Relaxed structures from a DFT study of a vacancy of Se in free-standing monolayer 2H-MoSe2

They can include metastable forms and reference structures, such as a clean host or a free molecule. Learned potentials proposed many of the starting structures, and made any amorphous part.

A slab (Mo36Se71, charge +2), relaxed in r2SCAN+rVV10:
107
Lattice="19.822 0 0 -9.911 17.1663 0 0 0 19" pbc="T T F"
Se -0.002 1.907 7.737
Se 16.533 1.929 7.845
Se 8.286 16.214 7.845
Se 3.286 1.934 7.865
Se 6.607 1.912 7.918
Se 9.906 1.911 7.934
Se 13.219 1.92 7.915
Se 1.667 4.74 7.865
Se -1.664 4.752 7.852
Se 4.952 4.766 7.918
Se 8.259 4.776 7.939
Se 11.566 4.768 7.937
Se 14.86 4.769 7.913
Se -3.304 7.621 7.916
Se -0.005 7.625 7.898
Se 3.308 7.626 7.918
Se 6.614 7.625 7.939
Se 9.907 7.627 7.945
Se 13.213 7.633 7.938
Se -4.964 10.485 7.932
Se -1.655 10.493 7.922
Se 1.659 10.485 7.922
Se 4.957 10.484 7.934
Se 8.261 10.493 7.937
Se 11.566 10.486 7.938
Se -3.303 13.347 7.922
Se -0.005 13.349 7.923
Se 6.62 13.348 7.915
Se 9.908 13.345 7.913
Se -6.614 13.355 7.917
Se 3.307 13.354 7.919
Se -8.28 16.209 7.852
Se -4.962 16.21 7.898
Se -1.652 16.221 7.922
Se 1.656 16.213 7.919
Se 4.956 16.212 7.899
Mo 0.001 0.094 9.449
Mo -1.57 2.815 9.449
Mo 3.267 0.026 9.519
Mo 16.561 0.024 9.513
Mo 1.552 2.804 9.474
Mo 0.005 5.677 9.519
Mo 6.586 0.002 9.572
Mo 13.226 0.013 9.569
Mo 4.938 2.855 9.566
Mo 8.248 2.868 9.592
Mo 11.568 2.856 9.59
Mo 14.902 2.856 9.558
Mo 3.29 5.709 9.566
Mo 6.591 5.712 9.596
Mo 9.918 5.716 9.602
Mo 13.223 5.722 9.591
Mo 16.527 5.697 9.56
Mo -4.943 8.573 9.591
Mo -1.651 8.575 9.572
Mo 1.643 8.563 9.572
Mo 4.957 8.569 9.592
Mo 8.258 8.591 9.602
Mo 11.559 8.58 9.602
Mo -3.312 11.439 9.586
Mo 0.006 11.436 9.58
Mo 6.607 11.45 9.59
Mo -6.61 11.459 9.591
Mo 3.304 11.451 9.585
Mo 9.916 11.45 9.591
Mo -4.962 14.311 9.572
Mo -1.656 14.314 9.581
Mo 1.651 14.304 9.58
Mo 4.973 14.309 9.569
Mo 8.273 14.338 9.558
Mo 11.546 14.325 9.56
Mo 0.007 17.163 9.585
Se 3.186 1.91 11.177
Se 6.577 1.901 11.239
Se 9.908 1.903 11.247
Se 13.253 1.91 11.233
Se 16.644 1.907 11.17
Se -1.595 4.665 11.169
Se 1.595 4.665 11.178
Se 4.924 4.75 11.24
Se 14.891 4.749 11.234
Se -3.281 7.596 11.236
Se -0.006 7.576 11.209
Se 3.284 7.606 11.239
Se -4.958 10.489 11.249
Se -1.65 10.481 11.238
Se 1.654 10.474 11.237
Se 4.95 10.49 11.247
Se -0.003 13.35 11.238
Se -6.625 13.387 11.236
Se -3.311 13.357 11.238
Se 3.316 13.367 11.237
Se 6.63 13.382 11.233
Se 9.907 13.382 11.234
Se -5.004 16.234 11.21
Se -1.665 16.223 11.237
Se 1.671 16.215 11.237
Se 5.002 16.239 11.201
Se -8.32 16.313 11.169
Se 8.323 16.322 11.17
Se 8.252 4.767 11.257
Se 11.577 4.759 11.256
Se 6.603 7.623 11.257
Se 9.908 7.627 11.263
Se 13.225 7.628 11.255
Se 8.259 10.507 11.256
Se 11.567 10.499 11.255

A slab (Mo36Se71, charge +2, net moment 2 μB), relaxed in r2SCAN+rVV10:
107
Lattice="19.822 0 0 -9.911 17.1663 0 0 0 19" pbc="T T F"
Se 0 1.906 7.792
Se 3.303 1.933 7.817
Se 16.52 1.93 7.808
Se -1.671 4.758 7.81
Se 1.674 4.751 7.815
Se -8.279 16.2 7.816
Se 8.284 16.203 7.812
Se 6.607 1.913 7.871
Se 9.909 1.913 7.881
Se 13.217 1.917 7.868
Se 4.957 4.769 7.874
Se 8.261 4.773 7.885
Se 11.563 4.77 7.884
Se 14.861 4.771 7.873
Se -3.309 7.623 7.867
Se -0.002 7.618 7.859
Se 3.312 7.625 7.871
Se 6.612 7.625 7.885
Se 9.908 7.629 7.89
Se 13.212 7.631 7.884
Se -4.963 10.487 7.881
Se -1.653 10.488 7.873
Se 1.657 10.484 7.871
Se 4.958 10.487 7.882
Se 8.263 10.489 7.884
Se 11.562 10.486 7.886
Se -3.308 13.349 7.874
Se 6.618 13.346 7.869
Se 9.91 13.347 7.874
Se -6.613 13.35 7.869
Se -0.002 13.351 7.873
Se 3.31 13.353 7.871
Se -4.966 16.217 7.858
Se -1.653 16.219 7.873
Se 1.656 16.215 7.872
Se 4.964 16.218 7.861
Mo 0.001 0.03 9.44
Mo -1.629 2.848 9.434
Mo 1.623 2.843 9.444
Mo 3.26 0.027 9.482
Mo 6.592 0.004 9.525
Mo 9.915 0.001 9.534
Mo 13.225 0.012 9.524
Mo 16.568 0.027 9.479
Mo 4.943 2.857 9.525
Mo 8.253 2.865 9.54
Mo 11.569 2.86 9.539
Mo 14.887 2.854 9.521
Mo -3.292 5.71 9.522
Mo 0.003 5.667 9.48
Mo 3.291 5.711 9.525
Mo 6.601 5.717 9.544
Mo 9.915 5.72 9.548
Mo 13.216 5.723 9.542
Mo -4.949 8.576 9.539
Mo -1.655 8.569 9.524
Mo 1.65 8.566 9.524
Mo 4.958 8.576 9.54
Mo 8.256 8.586 9.549
Mo 11.562 8.58 9.548
Mo -3.308 11.439 9.534
Mo 0.005 11.439 9.53
Mo 3.304 11.447 9.534
Mo 6.612 11.446 9.54
Mo 9.913 11.448 9.543
Mo -6.612 11.452 9.54
Mo -8.263 14.317 9.525
Mo -4.967 14.314 9.525
Mo -1.656 14.311 9.53
Mo 1.655 14.304 9.53
Mo 4.972 14.31 9.524
Mo 8.263 14.325 9.523
Se 3.222 1.914 11.144
Se 16.606 1.912 11.141
Se -1.614 4.692 11.139
Se 1.615 4.691 11.144
Se -8.305 16.28 11.142
Se 8.309 16.285 11.143
Se 6.59 1.902 11.19
Se 9.91 1.905 11.197
Se 13.237 1.907 11.189
Se 4.938 4.76 11.19
Se 8.256 4.766 11.205
Se 11.57 4.762 11.205
Se 14.88 4.759 11.184
Se -3.29 7.611 11.19
Se -0.002 7.579 11.163
Se 3.293 7.615 11.189
Se 6.603 7.625 11.205
Se 9.908 7.629 11.208
Se 13.222 7.629 11.204
Se -4.957 10.49 11.197
Se -1.648 10.48 11.186
Se 1.652 10.476 11.188
Se 4.952 10.491 11.196
Se 8.259 10.498 11.205
Se 11.565 10.494 11.204
Se -6.614 13.371 11.191
Se -3.311 13.356 11.186
Se -0.002 13.351 11.187
Se 3.314 13.362 11.188
Se 6.617 13.368 11.189
Se 9.909 13.369 11.187
Se -4.999 16.236 11.166
Se -1.661 16.218 11.187
Se 1.665 16.214 11.187
Se 4.999 16.238 11.16

A slab (Mo36Se71, charge +1, net moment 1 μB), relaxed in r2SCAN+rVV10:
107
Lattice="19.822 0 0 -9.911 17.1663 0 0 0 19" pbc="T T F"
Se -0.001 1.906 7.738
Se 3.288 1.932 7.859
Se 6.606 1.914 7.919
Se 9.909 1.911 7.935
Se 13.218 1.917 7.918
Se 16.533 1.93 7.852
Se -1.665 4.748 7.855
Se 1.666 4.743 7.86
Se 4.957 4.768 7.917
Se 8.259 4.773 7.94
Se 11.564 4.77 7.939
Se 14.861 4.769 7.916
Se -3.306 7.622 7.919
Se -0.002 7.626 7.899
Se 3.308 7.624 7.919
Se 6.612 7.628 7.94
Se 9.91 7.628 7.947
Se 13.212 7.631 7.94
Se -4.962 10.486 7.934
Se -1.655 10.49 7.924
Se 1.657 10.487 7.923
Se 4.959 10.486 7.935
Se 8.26 10.49 7.939
Se 11.564 10.488 7.94
Se -3.305 13.349 7.924
Se -0.002 13.35 7.925
Se 6.618 13.349 7.917
Se 9.91 13.345 7.916
Se -6.615 13.352 7.918
Se 3.307 13.352 7.922
Se -8.282 16.211 7.854
Se -4.959 16.212 7.9
Se -1.652 16.218 7.923
Se 1.654 16.215 7.922
Se 4.957 16.213 7.901
Se 8.285 16.213 7.851
Mo 3.266 0.025 9.517
Mo 16.56 0.024 9.515
Mo 0 0.096 9.452
Mo -1.566 2.812 9.454
Mo 1.559 2.807 9.463
Mo 0.002 5.677 9.517
Mo 6.59 0.004 9.571
Mo 9.914 -0.001 9.585
Mo 13.228 0.009 9.57
Mo 4.931 2.858 9.563
Mo 8.25 2.864 9.592
Mo 11.571 2.859 9.591
Mo 14.898 2.858 9.56
Mo 3.291 5.702 9.563
Mo 6.596 5.716 9.594
Mo 9.914 5.718 9.603
Mo 13.223 5.72 9.593
Mo 16.53 5.698 9.561
Mo -4.947 8.574 9.591
Mo -1.649 8.57 9.571
Mo 1.647 8.566 9.571
Mo 4.953 8.572 9.592
Mo 8.258 8.587 9.603
Mo 11.562 8.583 9.603
Mo -3.308 11.442 9.585
Mo 0.003 11.437 9.581
Mo 3.305 11.447 9.585
Mo -6.61 11.456 9.591
Mo 6.609 11.452 9.591
Mo 9.913 11.451 9.592
Mo -4.966 14.312 9.571
Mo -1.655 14.311 9.58
Mo 1.654 14.307 9.58
Mo 4.97 14.311 9.57
Mo 8.274 14.333 9.559
Mo 11.547 14.328 9.56
Se 3.184 1.909 11.173
Se 6.574 1.905 11.235
Se 9.91 1.904 11.246
Se 13.252 1.908 11.233
Se 16.642 1.908 11.171
Se -1.594 4.665 11.17
Se 1.594 4.664 11.173
Se 4.926 4.751 11.236
Se 14.893 4.75 11.233
Se -3.283 7.598 11.234
Se -0.002 7.575 11.207
Se 3.284 7.601 11.235
Se -4.956 10.49 11.247
Se -1.65 10.478 11.235
Se 1.652 10.475 11.236
Se 4.953 10.49 11.246
Se -6.625 13.385 11.234
Se -3.313 13.36 11.235
Se -0.001 13.35 11.236
Se 3.315 13.363 11.235
Se 6.628 13.383 11.233
Se 9.909 13.382 11.233
Se -5.003 16.237 11.206
Se -1.666 16.22 11.236
Se 1.669 16.217 11.236
Se 5.003 16.239 11.202
Se -8.32 16.315 11.169
Se 8.321 16.319 11.17
Se 8.25 4.765 11.256
Se 11.575 4.762 11.255
Se 6.6 7.624 11.256
Se 9.91 7.628 11.262
Se 13.224 7.626 11.255
Se 8.259 10.504 11.255
Se 11.566 10.501 11.255

A slab (Mo36Se71, charge +1, net moment 3 μB), relaxed in r2SCAN+rVV10:
107
Lattice="19.822 0 0 -9.911 17.1663 0 0 0 19" pbc="T T F"
Se 3.362 1.899 7.777
Se 16.46 1.9 7.778
Se -1.662 4.795 7.815
Se 1.661 4.796 7.814
Se -8.281 16.197 7.841
Se 8.281 16.197 7.841
Se 0 1.922 7.854
Se 6.623 1.908 7.879
Se 9.911 1.908 7.891
Se 13.199 1.908 7.879
Se 4.97 4.774 7.874
Se 8.267 4.772 7.893
Se 11.555 4.772 7.894
Se 14.852 4.774 7.874
Se -3.317 7.637 7.88
Se 0 7.647 7.865
Se 3.316 7.637 7.88
Se 6.613 7.635 7.9
Se 9.911 7.635 7.904
Se 13.208 7.635 7.9
Se -4.963 10.495 7.898
Se -1.655 10.492 7.893
Se 1.655 10.492 7.892
Se 4.963 10.495 7.898
Se 8.264 10.492 7.906
Se 11.558 10.492 7.906
Se -6.615 13.348 7.892
Se -3.307 13.347 7.892
Se 3.306 13.347 7.892
Se 6.615 13.348 7.891
Se 9.911 13.35 7.899
Se 0 13.351 7.891
Se -4.953 16.206 7.875
Se -1.648 16.209 7.886
Se 1.648 16.209 7.886
Se 4.953 16.206 7.875
Mo 1.747 2.829 9.401
Mo 18.075 2.828 9.402
Mo 0 0.027 9.469
Mo 3.273 0.024 9.494
Mo 6.606 0.002 9.535
Mo 9.911 0 9.548
Mo 13.216 0.002 9.535
Mo 16.549 0.024 9.494
Mo 4.944 2.851 9.52
Mo 8.26 2.862 9.549
Mo 11.562 2.862 9.549
Mo 14.878 2.851 9.52
Mo -3.298 5.71 9.517
Mo 0 5.721 9.496
Mo 3.298 5.71 9.516
Mo 6.61 5.718 9.548
Mo 13.211 5.718 9.549
Mo -1.654 8.571 9.539
Mo 1.653 8.571 9.539
Mo 0 11.443 9.55
Mo -8.261 14.321 9.547
Mo -4.964 14.307 9.543
Mo -1.654 14.305 9.548
Mo 1.654 14.305 9.548
Mo 4.964 14.308 9.543
Mo 8.261 14.321 9.547
Mo 9.911 5.725 9.559
Mo -4.955 8.586 9.553
Mo 4.955 8.586 9.553
Mo 8.26 8.585 9.564
Mo 11.562 8.585 9.564
Mo -3.307 11.442 9.554
Mo 3.307 11.442 9.553
Mo 6.612 11.449 9.56
Mo 13.209 11.449 9.56
Mo 9.911 11.451 9.565
Se -1.622 4.681 11.125
Se 1.622 4.681 11.124
Se 3.253 1.903 11.17
Se 6.59 1.908 11.192
Se 9.911 1.906 11.208
Se 13.231 1.907 11.192
Se 16.569 1.903 11.171
Se 4.941 4.756 11.183
Se 8.257 4.765 11.213
Se 11.565 4.765 11.213
Se 14.881 4.756 11.184
Se -3.297 7.605 11.195
Se 0 7.603 11.186
Se 3.297 7.605 11.195
Se 6.601 7.624 11.213
Se 9.911 7.63 11.223
Se 13.22 7.624 11.213
Se -4.956 10.492 11.216
Se -1.651 10.478 11.204
Se 1.651 10.478 11.204
Se 4.955 10.492 11.215
Se 8.259 10.495 11.223
Se 11.563 10.495 11.223
Se -6.612 13.369 11.21
Se -3.311 13.356 11.206
Se 0 13.352 11.207
Se 3.311 13.356 11.206
Se 6.612 13.369 11.21
Se 9.911 13.371 11.21
Se -4.987 16.233 11.174
Se -1.659 16.215 11.202
Se 1.659 16.215 11.202
Se 4.987 16.233 11.174
Se -8.296 16.284 11.162
Se 8.295 16.284 11.162

A slab (Mo36Se71), relaxed in r2SCAN+rVV10:
107
Lattice="19.822 0 0 -9.911 17.1663 0 0 0 19" pbc="T T F"
Se 0.002 1.906 7.737
Se 3.292 1.929 7.856
Se 6.605 1.914 7.922
Se 9.911 1.912 7.938
Se 13.217 1.914 7.921
Se 16.53 1.93 7.854
Se -1.667 4.747 7.854
Se 1.664 4.744 7.856
Se 4.96 4.77 7.919
Se 8.26 4.77 7.943
Se 11.561 4.77 7.943
Se 14.86 4.772 7.917
Se -3.31 7.623 7.921
Se 0 7.627 7.901
Se 3.308 7.621 7.921
Se 6.61 7.628 7.943
Se 13.211 7.629 7.943
Se -4.961 10.487 7.938
Se -1.655 10.488 7.926
Se 1.655 10.488 7.925
Se 4.96 10.487 7.937
Se 8.26 10.487 7.943
Se 11.561 10.487 7.943
Se -6.615 13.349 7.922
Se -3.307 13.349 7.926
Se 3.307 13.349 7.925
Se 9.911 13.345 7.918
Se 0 13.351 7.927
Se 6.616 13.35 7.921
Se -8.284 16.211 7.856
Se -4.956 16.212 7.902
Se -1.652 16.215 7.926
Se 1.652 16.215 7.925
Se 4.957 16.213 7.9
Se 8.287 16.212 7.856
Se 9.91 7.629 7.951
Mo 3.265 0.022 9.516
Mo 16.558 0.023 9.514
Mo 0.001 0.1 9.455
Mo -1.566 2.811 9.452
Mo 1.566 2.808 9.455
Mo -0.001 5.675 9.514
Mo 6.594 0.005 9.572
Mo 9.911 0.001 9.586
Mo 13.229 0.005 9.571
Mo 4.926 2.86 9.561
Mo 8.25 2.859 9.593
Mo 11.572 2.859 9.593
Mo 14.896 2.861 9.559
Mo -3.29 5.697 9.559
Mo 3.288 5.695 9.561
Mo 6.599 5.717 9.595
Mo 9.91 5.72 9.605
Mo 13.221 5.717 9.594
Mo -4.951 8.575 9.593
Mo -1.65 8.567 9.571
Mo 1.65 8.567 9.571
Mo 4.949 8.574 9.593
Mo 8.257 8.583 9.605
Mo 11.563 8.583 9.605
Mo -3.305 11.442 9.586
Mo 0 11.439 9.581
Mo 3.305 11.443 9.586
Mo -6.611 11.452 9.593
Mo 6.611 11.452 9.593
Mo 9.911 11.452 9.594
Mo -8.274 14.33 9.561
Mo -4.968 14.313 9.572
Mo -1.655 14.306 9.582
Mo 1.656 14.307 9.581
Mo 4.968 14.314 9.571
Mo 8.274 14.33 9.56
Se 3.184 1.908 11.17
Se 6.57 1.905 11.233
Se 9.912 1.904 11.247
Se 13.253 1.906 11.231
Se 16.64 1.908 11.167
Se -1.594 4.662 11.167
Se 1.591 4.662 11.168
Se 4.927 4.752 11.233
Se 14.894 4.752 11.232
Se -3.284 7.597 11.232
Se 0 7.573 11.203
Se 3.283 7.596 11.232
Se -4.954 10.491 11.247
Se -1.649 10.475 11.235
Se 1.65 10.475 11.234
Se 4.953 10.491 11.246
Se -6.625 13.383 11.233
Se -3.315 13.36 11.235
Se 0.001 13.351 11.237
Se 3.316 13.36 11.234
Se 6.625 13.384 11.232
Se 9.911 13.383 11.233
Se -5.002 16.239 11.204
Se -1.665 16.217 11.235
Se 1.667 16.217 11.234
Se 5.004 16.24 11.203
Se -8.32 16.315 11.169
Se 8.321 16.317 11.168
Se 8.249 4.761 11.256
Se 11.572 4.761 11.256
Se 6.596 7.623 11.255
Se 9.91 7.629 11.263
Se 13.224 7.624 11.256
Se 8.258 10.501 11.255
Se 11.563 10.501 11.256

A slab (Mo36Se71, net moment 2 μB), relaxed in r2SCAN+rVV10:
107
Lattice="19.822 0 0 -9.911 17.1663 0 0 0 19" pbc="T T F"
Se -0.004 1.918 7.824
Se 3.341 1.911 7.786
Se 16.474 1.905 7.788
Se -1.667 4.791 7.805
Se 1.667 4.779 7.812
Se -8.282 16.202 7.833
Se 8.283 16.204 7.842
Se 6.621 1.908 7.865
Se 9.912 1.907 7.881
Se 13.201 1.907 7.869
Se 4.964 4.771 7.868
Se 8.265 4.771 7.883
Se 11.56 4.771 7.885
Se 14.858 4.772 7.871
Se -3.311 7.636 7.876
Se 0 7.626 7.872
Se 3.31 7.633 7.874
Se 6.612 7.634 7.889
Se 9.912 7.634 7.897
Se 13.212 7.634 7.893
Se -4.961 10.492 7.896
Se -1.653 10.489 7.886
Se 1.654 10.489 7.885
Se 4.962 10.492 7.894
Se 8.263 10.494 7.899
Se 11.561 10.493 7.9
Se -3.305 13.346 7.883
Se 0.001 13.347 7.885
Se 3.307 13.348 7.885
Se -6.616 13.351 7.886
Se 6.617 13.352 7.888
Se 9.911 13.352 7.894
Se -4.954 16.206 7.863
Se -1.649 16.208 7.876
Se 1.652 16.208 7.878
Se 4.957 16.207 7.869
Mo 1.702 2.824 9.409
Mo 18.113 2.844 9.402
Mo 0.011 0.041 9.462
Mo 3.276 0.022 9.483
Mo 6.604 0.004 9.523
Mo 13.218 0.003 9.528
Mo 16.546 0.021 9.491
Mo 4.949 2.847 9.51
Mo 14.871 2.847 9.512
Mo 8.258 2.86 9.535
Mo 11.564 2.86 9.538
Mo -3.295 5.715 9.514
Mo 0 5.685 9.494
Mo 3.297 5.711 9.512
Mo 6.609 5.719 9.537
Mo 9.912 5.72 9.547
Mo 13.214 5.72 9.541
Mo -4.954 8.58 9.548
Mo -1.653 8.574 9.534
Mo 1.654 8.573 9.533
Mo 4.955 8.578 9.544
Mo -3.303 11.444 9.546
Mo 0 11.439 9.543
Mo 3.305 11.443 9.546
Mo -8.262 14.327 9.54
Mo -4.962 14.308 9.533
Mo -1.654 14.305 9.538
Mo 1.655 14.305 9.539
Mo 4.963 14.308 9.537
Mo 8.265 14.324 9.542
Mo 0 17.164 9.536
Mo 8.259 8.585 9.554
Mo 11.564 8.585 9.556
Mo -6.611 11.452 9.553
Mo 6.613 11.451 9.553
Mo 9.913 11.45 9.558
Se -1.629 4.682 11.129
Se 1.629 4.676 11.124
Se 3.248 1.904 11.153
Se 6.592 1.905 11.181
Se 9.91 1.904 11.193
Se 13.23 1.906 11.185
Se 16.577 1.909 11.153
Se 4.942 4.753 11.173
Se 8.255 4.762 11.199
Se 11.567 4.763 11.201
Se 14.883 4.754 11.174
Se -3.293 7.606 11.191
Se 0.001 7.586 11.172
Se 3.295 7.605 11.189
Se 6.602 7.621 11.203
Se 9.911 7.626 11.209
Se 13.221 7.622 11.206
Se -4.953 10.49 11.205
Se -1.649 10.479 11.198
Se 1.651 10.478 11.197
Se 4.955 10.488 11.203
Se 8.259 10.494 11.213
Se 11.565 10.495 11.214
Se -6.611 13.373 11.2
Se -3.309 13.359 11.196
Se 0 13.351 11.195
Se 3.309 13.357 11.197
Se 6.613 13.37 11.202
Se 9.913 13.373 11.203
Se -4.986 16.235 11.163
Se -1.661 16.216 11.189
Se 1.659 16.216 11.191
Se 4.986 16.234 11.169
Se -8.289 16.29 11.156
Se 8.301 16.291 11.154

A slab (Mo36Se71), relaxed in HSE06:
107
Lattice="19.6876 0 0 -9.8438 17.05 0 0 0 19" pbc="T T F"
Se 0 1.894 7.748
Se 3.268 1.919 7.861
Se 6.56 1.902 7.925
Se 9.845 1.9 7.941
Se 13.129 1.902 7.926
Se 16.42 1.919 7.861
Se -1.655 4.711 7.861
Se 1.656 4.711 7.861
Se 4.928 4.739 7.923
Se 8.206 4.739 7.946
Se 11.484 4.739 7.946
Se 14.761 4.739 7.923
Se -3.286 7.571 7.925
Se 0.001 7.575 7.906
Se 3.287 7.571 7.925
Se 6.566 7.577 7.946
Se 13.122 7.577 7.946
Se -4.927 10.416 7.941
Se -1.643 10.417 7.929
Se 1.644 10.417 7.929
Se 4.928 10.416 7.941
Se 8.205 10.416 7.946
Se 11.483 10.416 7.946
Se -6.571 13.259 7.925
Se -3.284 13.259 7.929
Se 0 13.261 7.93
Se 3.285 13.259 7.929
Se 6.572 13.259 7.925
Se 9.844 13.254 7.923
Se -8.231 16.102 7.861
Se -4.923 16.103 7.905
Se -1.64 16.106 7.929
Se 1.641 16.106 7.929
Se 4.924 16.103 7.905
Se 8.232 16.102 7.861
Se 9.845 7.577 7.953
Mo 3.242 0.023 9.512
Mo 16.447 0.023 9.513
Mo 0 0.098 9.454
Mo -1.555 2.792 9.454
Mo 1.557 2.792 9.454
Mo 0.001 5.636 9.513
Mo 6.549 0.006 9.568
Mo 9.844 0.001 9.582
Mo 13.139 0.006 9.568
Mo 4.894 2.842 9.558
Mo 8.195 2.841 9.589
Mo 11.494 2.841 9.589
Mo 14.795 2.842 9.559
Mo -3.267 5.658 9.559
Mo 3.268 5.657 9.558
Mo 6.556 5.679 9.591
Mo 9.844 5.682 9.601
Mo 13.132 5.679 9.591
Mo -4.916 8.517 9.589
Mo -1.639 8.51 9.568
Mo 1.64 8.509 9.568
Mo 4.917 8.517 9.589
Mo 8.203 8.525 9.601
Mo 11.486 8.525 9.601
Mo -6.566 11.375 9.589
Mo -3.282 11.365 9.582
Mo 0 11.362 9.577
Mo 3.283 11.365 9.582
Mo 6.567 11.374 9.589
Mo 9.844 11.374 9.591
Mo -8.218 14.232 9.558
Mo -4.934 14.217 9.568
Mo -1.644 14.21 9.577
Mo 1.645 14.21 9.577
Mo 4.935 14.217 9.568
Mo 8.219 14.232 9.558
Se 3.164 1.895 11.16
Se 6.526 1.893 11.222
Se 9.844 1.892 11.235
Se 13.162 1.893 11.222
Se 16.525 1.894 11.161
Se -1.581 4.633 11.161
Se 1.583 4.633 11.161
Se 4.896 4.72 11.223
Se 8.195 4.73 11.244
Se 11.494 4.73 11.245
Se 14.793 4.72 11.224
Se -3.262 7.546 11.222
Se 0.001 7.523 11.193
Se 3.263 7.546 11.222
Se 6.554 7.572 11.244
Se 13.135 7.573 11.245
Se -4.92 10.42 11.235
Se -1.638 10.405 11.224
Se 1.639 10.405 11.224
Se 4.921 10.42 11.235
Se 8.203 10.43 11.244
Se 11.486 10.43 11.244
Se -6.58 13.293 11.222
Se -3.292 13.27 11.223
Se 0 13.261 11.225
Se 3.293 13.27 11.224
Se 6.581 13.293 11.222
Se 9.844 13.291 11.223
Se -4.968 16.13 11.193
Se -1.654 16.108 11.224
Se 1.655 16.107 11.224
Se 4.97 16.129 11.193
Se -8.262 16.205 11.16
Se 8.263 16.205 11.16
Se 9.844 7.577 11.252

A slab (Mo36Se71, charge -1, net moment 1 μB), relaxed in r2SCAN+rVV10:
107
Lattice="19.822 0 0 -9.911 17.1663 0 0 0 19" pbc="T T F"
Se 0 1.928 7.741
Se 3.334 1.908 7.823
Se 16.488 1.908 7.822
Se -1.661 4.77 7.844
Se 1.661 4.769 7.845
Se 6.618 1.908 7.912
Se 9.911 1.908 7.93
Se 13.204 1.908 7.911
Se 4.964 4.772 7.909
Se 8.263 4.771 7.936
Se 11.559 4.772 7.936
Se 14.858 4.772 7.908
Se -3.308 7.631 7.918
Se 0 7.632 7.903
Se 3.309 7.631 7.918
Se 6.611 7.634 7.942
Se 9.911 7.635 7.949
Se 13.211 7.635 7.941
Se -4.961 10.492 7.941
Se -1.654 10.49 7.929
Se 1.654 10.489 7.929
Se 4.961 10.492 7.941
Se 8.261 10.496 7.947
Se 11.561 10.496 7.947
Se -3.303 13.345 7.928
Se 0 13.346 7.929
Se 3.303 13.345 7.927
Se -6.616 13.356 7.926
Se 6.616 13.356 7.925
Se 9.911 13.357 7.926
Se -8.284 16.222 7.865
Se -4.946 16.203 7.898
Se -1.648 16.208 7.922
Se 1.647 16.208 7.922
Se 4.946 16.203 7.896
Se 8.284 16.222 7.864
Mo 1.642 2.79 9.418
Mo 18.18 2.791 9.417
Mo 3.287 0.018 9.513
Mo 16.535 0.018 9.512
Mo 0 0.126 9.466
Mo 4.94 2.852 9.546
Mo 14.882 2.852 9.545
Mo -3.294 5.702 9.547
Mo 0 5.69 9.518
Mo 3.294 5.702 9.548
Mo 6.603 0 9.567
Mo 13.219 0 9.566
Mo 8.255 2.858 9.585
Mo 11.567 2.858 9.585
Mo 6.603 5.718 9.586
Mo 9.911 5.722 9.599
Mo 13.219 5.717 9.585
Mo -4.95 8.579 9.592
Mo -1.649 8.571 9.573
Mo 1.649 8.571 9.573
Mo 4.95 8.579 9.592
Mo 8.258 8.588 9.604
Mo 11.564 8.588 9.604
Mo -3.303 11.443 9.59
Mo 0 11.439 9.586
Mo 3.303 11.443 9.59
Mo -6.61 11.458 9.596
Mo 6.61 11.458 9.596
Mo 9.911 11.461 9.599
Mo -8.272 14.339 9.565
Mo -4.96 14.311 9.573
Mo -1.653 14.304 9.583
Mo 1.653 14.304 9.582
Mo 4.96 14.311 9.573
Mo 8.271 14.338 9.565
Mo 0 17.164 9.582
Se -1.607 4.645 11.144
Se 1.607 4.645 11.144
Se 3.211 1.899 11.172
Se 6.577 1.905 11.224
Se 9.911 1.904 11.24
Se 13.245 1.905 11.223
Se 16.611 1.899 11.171
Se 4.928 4.747 11.217
Se 14.894 4.747 11.216
Se 8.25 4.761 11.247
Se 11.572 4.761 11.247
Se -3.285 7.593 11.228
Se 0 7.576 11.207
Se 3.285 7.593 11.229
Se 13.225 7.622 11.25
Se -4.954 10.492 11.248
Se -1.649 10.474 11.239
Se 1.65 10.474 11.239
Se 4.954 10.492 11.248
Se 0 13.35 11.24
Se -6.623 13.39 11.235
Se -3.311 13.359 11.238
Se 3.311 13.359 11.238
Se 6.623 13.391 11.235
Se 9.911 13.396 11.236
Se -4.99 16.236 11.203
Se -1.662 16.216 11.233
Se 1.662 16.216 11.233
Se 4.99 16.236 11.201
Se -8.313 16.334 11.172
Se 8.312 16.334 11.171
Se 6.597 7.622 11.25
Se 9.911 7.63 11.259
Se 8.259 10.505 11.256
Se 11.564 10.505 11.256
